Relaxed structures: CsSnTe2S

The amount of K in CsSnTe2S was varied, by putting it in place of one Cs atom in cells of 40 and 20 atoms. In each cell the atoms and the lattice relaxed.

CsSnTe2S (P-1), relaxed in LDA (CP2K) (doubtful: it relaxed to a cell whose proportions differ from the given one's by over 8%):
{"group": "P-1", "cell": {"a": 7.245, "b": 7.58, "c": 7.931, "alpha": 98.17, "beta": 109.64, "gamma": 115.82}, "sites": [["Cs", "2i", 0.1441, 0.3681, 0.1713], ["S", "2i", 0.4722, 0.2026, 0.4325], ["Sn", "2i", 0.2799, 0.9428, 0.5572], ["Te", "2i", 0.156, 0.3577, 0.6793], ["Te", "2i", 0.4035, 0.1256, 0.9324]]}

K substituting for Cs in CsSnTe2S (P-1), 12.5% K, relaxed in r2SCAN (our DFT code):
40
Lattice="-8.5346 -4.7425 -6.9847 0.4659 10.5148 -6.6532 10.2501 -7.5353 -0.3082" pbc="T T T"
Sn -1.398 1.378 -13.375
Te -5.358 4.949 -12.94
S -3.695 0.984 -12.509
K 1.465 -1.144 -11.359
Te 0.158 2.412 -11.437
Te -7.28 2.578 -11.405
Cs -0.48 -4.969 -9.613
Te -1.954 -1.258 -9.431
Te 5.343 -1.303 -9.375
Cs 4.075 2.629 -9.419
Cs -3.346 2.558 -9.336
S 1.835 0.1 -8.358
S -5.578 0.107 -8.08
S -1.114 7.717 -8.049
Te -4.039 -3.866 -7.855
Te 3.438 -3.884 -7.848
Te 0.641 3.819 -7.598
Sn 2.388 -7.896 -7.528
Te 7.961 3.725 -7.522
Sn -0.449 -0.269 -7.44
Sn 6.889 -0.296 -7.421
Sn 2.656 -1.497 -6.692
Sn -4.744 -1.558 -6.49
Sn -0.202 6.174 -6.383
Te 1.648 -5.544 -6.268
Te 6.108 2.004 -6.074
Te -1.118 2.063 -6.079
S 3.228 -9.529 -5.901
S 0.37 -1.922 -5.824
S 7.79 -1.892 -5.798
Te 4.17 -0.479 -4.705
Cs -1.863 -4.399 -4.563
Cs 5.588 -4.36 -4.564
Te -3.166 -0.556 -4.567
Cs 2.672 3.259 -4.237
Cs 0.619 -0.319 -2.65
Te 2.018 -4.188 -2.467
Te 9.392 -4.139 -2.508
S 5.855 -2.768 -1.386
Sn 3.571 -3.165 -0.519

K substituting for Cs in CsSnTe2S (P-1), 12.5% K, relaxed in PBEsol (our DFT code):
40
Lattice="-8.485 -4.7705 -6.7498 0.4217 10.3203 -6.2049 10.0866 -7.4246 -0.2761" pbc="T T T"
Sn -1.445 1.233 -12.726
Te -5.4 4.803 -12.211
S -3.732 0.801 -11.813
K 1.367 -1.346 -10.83
Te -7.252 2.409 -10.753
Te 0.1 2.253 -10.744
Cs -0.548 -4.969 -9.145
Te -2.053 -1.362 -9.071
Te 5.154 -1.36 -8.944
Cs -3.349 2.464 -8.832
Cs 3.948 2.556 -8.835
S 1.702 0.073 -8.001
S -5.606 0.081 -7.794
S -1.179 7.603 -7.652
Te -4.015 -3.887 -7.637
Te 3.347 -3.922 -7.534
Te 0.577 3.672 -7.243
Sn 2.219 -7.884 -7.148
Te 7.812 3.601 -7.11
Sn -0.567 -0.357 -7.039
Sn 6.683 -0.367 -6.943
Sn 2.593 -1.529 -6.379
Sn -4.689 -1.586 -6.257
Sn -0.185 6.053 -6.034
Te 1.53 -5.519 -5.905
Te -1.197 1.975 -5.671
S 3.15 -9.516 -5.574
Te 5.942 1.945 -5.604
S 0.319 -2.021 -5.474
S 7.656 -1.962 -5.368
Cs -1.917 -4.435 -4.425
Cs 5.439 -4.372 -4.341
Te -3.118 -0.596 -4.3
Te 4.088 -0.531 -4.342
Cs 2.576 3.141 -3.993
Cs 0.606 -0.305 -2.496
Te 1.929 -4.129 -2.436
Te 9.182 -4.105 -2.391
S 5.746 -2.668 -1.364
Sn 3.474 -3.108 -0.457

K substituting for Cs in CsSnTe2S (P-1), 12.5% K, relaxed in HSE06 (our DFT code):
40
Lattice="-9.1271 -4.5309 -7.5631 0.1962 10.7323 -7.3015 10.3775 -7.4132 0.5256" pbc="T T T"
S -4.408 1.589 -13.227
Te -8.169 3.049 -12.659
Te -0.582 2.991 -12.254
K 0.658 -0.556 -11.803
Cs -3.717 2.677 -9.85
Cs -0.833 -4.791 -9.691
Te -2.368 -1.089 -9.612
Cs 3.862 2.8 -9.517
Te 5.077 -1.028 -9.131
S -6.167 0.214 -8.782
S -1.512 7.818 -8.752
S 1.401 0.297 -8.638
Te -4.465 -3.686 -8.212
Te 0.296 3.962 -7.969
Te 3.083 -3.641 -7.811
Sn -0.86 -0.066 -7.642
Te 7.837 3.975 -7.469
Sn 3.823 7.571 -7.401
Sn 1.954 -7.616 -7.267
Sn 6.632 0.001 -7.193
Sn -5.24 -1.28 -7.103
Sn -0.531 6.422 -7.016
Sn -2.325 -8.795 -6.89
Sn 2.325 -1.149 -6.906
Te -6.341 -5.235 -6.725
Te -1.585 2.37 -6.545
Te 1.212 -5.147 -6.295
Te 5.872 2.425 -6.119
S 0.054 -1.546 -5.94
S 2.894 -9.099 -5.573
S 7.598 -1.454 -5.502
Te -3.633 -0.225 -5.235
Te 3.824 -0.102 -4.929
Cs -2.396 -4.022 -4.838
Cs 2.296 3.665 -4.584
Cs 5.167 -3.904 -4.467
Cs 0.702 -0.446 -2.524
Te 2.061 -4.227 -2.011
Te 9.543 -4.138 -1.633
S 5.893 -2.819 -1.067

K substituting for Cs in CsSnTe2S (P-1), 12.5% K, relaxed in LDA (CP2K):
40
Lattice="-8.5739 -4.9527 -6.6898 0.5006 10.0916 -5.8086 10.0213 -7.255 -0.375" pbc="T T T"
Sn -1.509 0.917 -12.303
Te -5.433 4.397 -11.77
S -3.783 0.472 -11.439
K 1.356 -1.593 -10.53
Te -7.317 2.013 -10.366
Te 0.034 1.939 -10.344
Cs -0.677 -5.082 -8.992
Te -2.079 -1.505 -8.858
Te 5.147 -1.417 -8.707
Cs -3.44 2.248 -8.596
Cs 3.891 2.411 -8.546
S 1.68 -0.08 -7.815
S -5.665 -0.141 -7.665
Te -4.042 -4.025 -7.474
Te 3.307 -3.991 -7.343
S -1.132 7.39 -7.3
Sn 2.12 -7.935 -7.137
Te 0.606 3.554 -6.984
Sn -0.574 -0.486 -6.878
Te 7.865 3.52 -6.775
Sn 6.676 -0.427 -6.737
Sn 2.54 -1.643 -6.168
Sn -4.754 -1.76 -6.107
Te 1.405 -5.636 -5.841
Sn -0.168 5.856 -5.683
S 3.032 -9.537 -5.555
Te -1.249 1.812 -5.526
Te 5.907 1.838 -5.389
S 0.283 -2.106 -5.284
S 7.63 -1.987 -5.146
Cs -1.926 -4.519 -4.336
Cs 5.439 -4.399 -4.243
Te -3.187 -0.761 -4.18
Te 4.044 -0.641 -4.166
Cs 2.609 3.012 -3.809
Te 1.92 -4.044 -2.504
Te 9.165 -3.954 -2.413
Cs 0.569 -0.301 -2.428
S 5.715 -2.597 -1.403
Sn 3.457 -3.042 -0.536

K substituting for Cs in CsSnTe2S (P-1), 25% K, relaxed in r2SCAN (our DFT code):
20
Lattice="-4.0951 2.7938 -6.7601 4.5865 7.6478 0.2607 6.1555 -4.6417 -7.0371" pbc="T T T"
S 3.669 0.893 -12.35
K 1.439 -1.251 -11.268
Te 5.305 -1.318 -9.17
Cs 4.035 2.612 -9.246
Te 2.54 6.306 -9.065
S 1.778 0.009 -8.282
Te 0.559 3.762 -7.55
Te 8.014 3.64 -7.299
Sn 6.848 -0.318 -7.223
Sn 4.077 7.33 -7.108
Sn 2.592 -1.561 -6.578
Sn -0.233 6.076 -6.225
Te -1.26 2.03 -6.079
Te 6.085 1.985 -5.889
S 4.873 5.698 -5.464
Te 4.111 -0.499 -4.605
Te 1.279 7.223 -4.317
Cs 2.645 3.243 -4.218
Cs 0.584 -0.354 -2.582
S 2.94 4.844 -1.106

K substituting for Cs in CsSnTe2S (P-1), 25% K, relaxed in PBEsol (our DFT code):
20
Lattice="-4.0694 2.6982 -6.4181 4.5203 7.5542 0.3397 6.0224 -4.6428 -6.69" pbc="T T T"
S 3.591 0.724 -11.612
K 1.389 -1.432 -10.742
Te 5.123 -1.395 -8.758
Cs 3.944 2.543 -8.693
Te 2.415 6.153 -8.646
S 1.707 -0.002 -7.925
Te 0.527 3.671 -7.246
Te 7.865 3.501 -6.926
Sn 6.654 -0.4 -6.777
Sn 3.943 7.196 -6.658
Sn 2.552 -1.603 -6.266
Sn -0.207 5.98 -5.896
Te -1.296 1.992 -5.701
Te 5.933 1.909 -5.443
S 4.763 5.531 -5.062
Te 4.058 -0.564 -4.241
Cs 2.546 3.125 -3.995
Te 1.281 7.1 -3.932
Cs 0.575 -0.34 -2.443
S 2.85 4.851 -1.062

K substituting for Cs in CsSnTe2S (P-1), 25% K, relaxed in HSE06 (our DFT code):
20
Lattice="-4.4639 2.9868 -7.2969 4.7167 7.6378 0.2303 5.9115 -4.3624 -6.8644" pbc="T T T"
S 3.137 1.438 -12.661
K 0.701 -0.715 -11.661
Cs 3.872 2.754 -9.365
Te 2.359 6.442 -9.266
Te 5.078 -1.11 -8.968
S 1.441 0.185 -8.523
Te 0.288 3.882 -7.887
Te 7.886 3.874 -7.306
Sn 3.887 7.493 -7.323
Sn 6.63 -0.07 -7.041
Sn 2.345 -1.248 -6.764
Sn -0.541 6.283 -6.796
Te -1.622 2.287 -6.495
Te 5.9 2.355 -5.959
S 4.77 6.022 -5.597
Te 1.015 7.45 -4.943
Te 3.846 -0.186 -4.786
Cs 2.326 3.58 -4.522
Cs 0.658 -0.463 -2.474
S 2.949 4.731 -1.203

K substituting for Cs in CsSnTe2S (P-1), 25% K, relaxed in LDA (CP2K):
20
Lattice="-4.0859 2.5039 -6.1997 4.5998 7.5235 0.5014 5.9512 -4.6711 -6.5496" pbc="T T T"
S 3.527 0.5 -11.184
K 5.951 5.866 -9.947
Te 5.11 -1.435 -8.542
Cs 3.868 2.406 -8.389
Te 2.465 5.991 -8.285
S 1.666 -0.136 -7.745
Te 0.543 3.518 -6.936
Sn 6.645 -0.455 -6.585
Te 7.915 3.431 -6.6
Sn 4 7.034 -6.336
Sn 2.495 -1.697 -6.068
Sn -0.205 5.78 -5.561
Te -1.363 1.803 -5.51
Te 5.9 1.81 -5.24
S 4.806 5.406 -4.726
Te 4.008 -0.654 -4.078
Cs 2.604 3.013 -3.777
Te 1.28 6.902 -3.617
Cs 0.532 -0.341 -2.395
S 2.904 4.821 -0.959
